Relaxed structures: Fm-3m NiSi2(110) on Fm-3m ScAs(100)

3 cells of NiSi2(110) on 4 of ScAs(100), with [001] along [001]; the film is strained by +1.8% and −4.0% in the plane and +0.9% along its normal. The learned potential PET-MAD placed the film on the substrate, for up to three pairs of terminations. DFT then relaxed up to 6 Å on each side of the interface, with the rest of the substrate held and the rest of the film rigid, and the same atoms of each slab alone.

The strained slab of Fm-3m NiSi2(110) alone (21 Ni and 42 Si atoms), relaxed in r2SCAN+rVV10:
63
Lattice="3.868 3.868 0 -7.7361 7.7361 0 0 0 25.6" pbc="T T F"
Si -0.709 3.159 7.014
Si 1.414 5.281 7.015
Si -3.287 5.737 7.014
Si -1.165 7.861 7.015
Si -5.866 8.316 7.015
Si -3.743 10.439 7.015
Ni 1.641 2.93 7.108
Ni -0.937 5.51 7.108
Ni -3.516 8.088 7.108
Si 0.702 1.991 8.924
Si 2.582 3.871 8.923
Si -1.876 4.57 8.924
Si 0.004 6.45 8.924
Si -4.455 7.148 8.924
Si -2.575 9.028 8.924
Ni -1.581 2.287 9.065
Ni -4.16 4.865 9.065
Ni -6.738 7.444 9.065
Ni 1.643 2.932 10.89
Si -0.636 3.232 10.9
Si 1.342 5.21 10.9
Ni -0.936 5.51 10.89
Si -3.215 5.811 10.9
Si -1.236 7.788 10.9
Ni -3.515 8.089 10.89
Si -5.793 8.389 10.9
Si -3.815 10.367 10.9
Si 0.702 1.992 12.801
Ni -1.581 2.287 12.801
Si 2.583 3.871 12.803
Si -1.877 4.57 12.801
Ni -4.159 4.866 12.801
Si 0.004 6.45 12.803
Si -4.455 7.149 12.801
Ni -6.738 7.445 12.801
Si -2.575 9.029 12.803
Ni 1.642 2.932 14.693
Si -0.63 3.238 14.694
Si 1.334 5.202 14.693
Ni -0.937 5.51 14.693
Si -3.209 5.816 14.694
Si -1.244 7.781 14.693
Ni -3.516 8.089 14.693
Si -5.788 8.395 14.694
Si -3.823 10.36 14.693
Ni -1.582 2.286 16.502
Ni -4.16 4.864 16.502
Ni -6.739 7.443 16.502
Si 0.697 1.985 16.655
Si 2.586 3.874 16.658
Si -1.882 4.564 16.655
Si 0.007 6.452 16.658
Si -4.46 7.142 16.655
Si -2.572 9.031 16.658
Ni 1.638 2.93 18.463
Ni -0.94 5.509 18.463
Ni -3.519 8.087 18.463
Si -0.706 3.159 18.57
Si 1.408 5.274 18.566
Si -3.284 5.737 18.57
Si -1.17 7.853 18.566
Si -5.863 8.316 18.57
Si -3.749 10.432 18.566
